Relaxed point defects in Ag2S3 (Fdd2)

Each is one defect in a periodic cell, named by the atoms that it adds and removes. Nearby atoms may have rearranged, and its site needn't be the most stable one. Unless it was free, the lattice is the bulk crystal's, which may come from another functional.

Sn in place of one S atom (Ag20S29Sn, charge -2), relaxed in r2SCAN+rVV10:
50
Lattice="-6.0811 8.3721 0 -6.0811 -8.3721 0 -6.0811 0 10.9615" pbc="T T T"
S -9.12 -4.187 0.24
Ag -3.559 -0.774 0.909
Ag -8.59 0.763 0.904
S -4.418 -3.143 1.352
S -7.734 3.134 1.354
Sn -12.158 0 1.461
Ag -6.842 -3.46 2.164
Ag -5.304 3.454 2.161
S -7.477 -0.978 2.285
S -4.677 0.969 2.279
S -9.119 4.18 2.53
Ag -9.955 -0.71 2.934
Ag -2.197 0.706 2.934
S -6.076 -0.001 3.5
S -7.858 -5.259 3.554
S -10.381 -3.117 3.555
Ag -11.549 3.444 4.249
Ag -6.693 4.919 4.239
S -13.529 -1.081 4.661
S -10.795 1.072 4.663
S -9.121 -4.188 4.912
Ag -3.732 -0.637 5.253
Ag -8.432 0.631 5.257
S -7.8 3.122 5.575
S -10.44 5.243 5.578
S -12.162 -0.005 5.82
Ag -11.507 -4.845 6.397
Ag -6.735 -3.531 6.4
S -7.366 -1.082 6.669
S -4.796 1.079 6.665
S -9.119 4.182 6.8
Ag -9.712 -0.679 7.531
Ag -14.614 0.671 7.527
S -10.422 -3.107 7.817
S -13.905 3.101 7.815
S -6.08 0 7.917
Ag -12.764 -3.487 8.613
Ag -11.567 3.479 8.618
S -13.47 -1.071 8.872
S -10.859 1.064 8.874
S -9.122 -4.189 9.022
Ag -15.893 -0.748 9.681
Ag -8.439 0.742 9.683
S -10.44 5.203 9.947
S -13.881 -5.211 9.95
S -12.165 -0.005 10.097
S -7.492 -1.26 10.723
S -16.822 1.259 10.727
Ag -11.614 -4.807 10.934
Ag -12.706 4.804 10.941

Sn in place of one S atom (Ag20S29Sn), loosely relaxed in r2SCAN+rVV10:
50
Lattice="-6.0811 8.3721 0 -6.0811 -8.3721 0 -6.0811 0 10.9615" pbc="T T T"
S -9.12 -4.201 0.233
Ag -3.533 -0.687 1.033
Ag -8.619 0.64 0.972
S -4.351 -3.106 1.282
S -7.824 3.08 1.274
Sn -12.217 0.196 1.43
Ag -6.69 -3.421 2.079
Ag -5.475 3.395 2.079
S -7.462 -1.019 2.364
S -4.746 0.994 2.362
S -9.128 4.165 2.484
Ag -9.901 -0.688 3.115
Ag -2.345 0.745 3.196
S -10.482 -3.128 3.322
S -7.84 -5.168 3.4
S -6.108 -0.008 3.58
Ag -11.569 3.477 4.265
Ag -6.712 4.89 4.26
S -9.152 -4.091 4.6
S -13.471 -1.06 4.65
S -10.832 1.079 4.651
Ag -3.649 -0.691 5.415
Ag -8.499 0.68 5.405
S -7.82 3.126 5.583
S -10.407 5.241 5.566
S -12.137 -0.01 5.855
Ag -11.576 -4.906 6.467
Ag -6.641 -3.449 6.469
S -7.4 -1.059 6.722
S -4.774 1.054 6.707
S -9.122 4.183 6.818
Ag -14.609 0.703 7.645
S -10.406 -3.128 7.721
Ag -9.706 -0.684 7.675
S -13.91 3.141 7.688
S -6.077 -0.005 7.951
Ag -12.73 -3.411 8.623
Ag -11.588 3.372 8.606
S -9.104 -4.18 8.951
S -13.484 -1.038 8.969
S -10.804 1.025 9.043
Ag -15.96 -0.84 9.701
Ag -8.328 0.775 9.791
S -13.848 -5.176 9.948
S -10.472 5.136 9.94
S -12.172 -0.018 10.225
S -16.778 1.234 10.747
Ag -11.504 -4.783 10.828
Ag -12.794 4.75 10.836
S -7.463 -1.251 10.898

Sn in place of one S atom (Ag20S29Sn, charge -1, atomic moments summing to 0.6 μB), relaxed in r2SCAN+rVV10:
50
Lattice="-6.0811 8.3721 0 -6.0811 -8.3721 0 -6.0811 0 10.9615" pbc="T T T"
S -9.123 -4.205 0.219
Ag -8.6 0.689 0.932
Ag -3.563 -0.715 0.998
S -4.384 -3.128 1.301
S -7.788 3.106 1.296
Sn -12.156 0.094 1.486
Ag -6.751 -3.432 2.118
Ag -5.421 3.427 2.123
S -7.476 -1 2.344
S -4.728 0.987 2.359
S -9.129 4.167 2.495
Ag -9.934 -0.658 3.056
Ag -2.266 0.705 3.081
S -10.423 -3.125 3.421
S -7.853 -5.21 3.456
S -6.108 -0.009 3.567
Ag -11.575 3.46 4.264
Ag -6.686 4.913 4.264
S -9.141 -4.147 4.725
S -13.491 -1.067 4.682
S -10.807 1.096 4.727
Ag -3.669 -0.657 5.368
Ag -8.455 0.655 5.351
S -7.811 3.13 5.572
S -10.413 5.247 5.553
S -12.156 0.003 5.88
Ag -11.549 -4.884 6.446
Ag -6.659 -3.473 6.45
S -7.388 -1.073 6.721
S -4.786 1.064 6.702
S -9.12 4.19 6.799
Ag -9.71 -0.669 7.627
Ag -14.617 0.691 7.629
S -10.41 -3.111 7.749
S -13.917 3.132 7.719
S -6.078 -0.003 7.953
Ag -12.738 -3.428 8.619
Ag -11.597 3.399 8.617
S -9.106 -4.171 8.97
S -13.486 -1.051 8.958
S -10.825 1.041 9.002
Ag -15.967 -0.806 9.699
Ag -8.354 0.752 9.743
S -13.869 -5.19 9.923
S -10.465 5.156 9.933
S -12.168 -0.016 10.196
S -16.8 1.254 10.738
Ag -11.568 -4.791 10.864
S -7.491 -1.247 10.863
Ag -12.765 4.781 10.871

Sn in place of one S atom (Ag20S29Sn, charge +1, atomic moments summing to 0.7 μB), relaxed in r2SCAN+rVV10:
50
Lattice="-6.0811 8.3721 0 -6.0811 -8.3721 0 -6.0811 0 10.9615" pbc="T T T"
S -9.088 -4.229 0.229
S -1.198 -1 0.186
Ag -8.104 0.747 0.737
Ag -3.568 -0.724 1.005
S -7.903 3.19 1.048
S -4.389 -3.094 1.344
S -12.314 -0.004 1.733
Ag -6.698 -3.581 2.143
Ag -5.549 3.33 2.09
S -7.402 -1.117 2.334
S -4.75 0.974 2.378
S -9.131 4.133 2.441
Ag -9.844 -0.591 2.698
S -10.469 -3.113 3.157
Ag -2.454 0.653 3.381
S -7.888 -5.23 3.524
S -6.1 -0.085 3.574
Ag -6.705 5.008 4.127
S -10.837 1.107 4.349
Ag -11.663 3.514 4.452
S -9.241 -4.027 4.568
S -13.477 -1.042 4.811
Ag -8.509 0.702 5.136
S -7.716 3.133 5.429
S -10.351 5.215 5.664
Ag -9.705 7.679 5.665
S -12.004 0.082 5.753
Ag -11.402 -4.828 6.22
Ag -6.58 -3.345 6.644
S -7.456 -0.97 6.665
S -4.793 1.125 6.801
S -9.008 4.049 6.776
Ag -9.792 -0.581 7.462
S -10.548 -3.011 7.724
S -14.057 3.273 7.744
S -6.243 0.15 7.935
Ag -14.712 0.809 7.905
Ag -12.953 -3.531 8.351
S -13.337 -1.022 8.788
Ag -11.793 3.312 8.758
S -9.228 -3.968 8.991
S -10.767 1.059 9.057
Ag -8.395 0.718 9.76
S -10.407 5.081 9.862
S -13.81 -5.221 9.975
Ag -15.52 -1.025 10.029
S -12.028 -0.166 10.173
Ag -11.474 -4.654 10.665
Sn -16.938 1.068 10.92
Ag -12.659 4.974 10.928
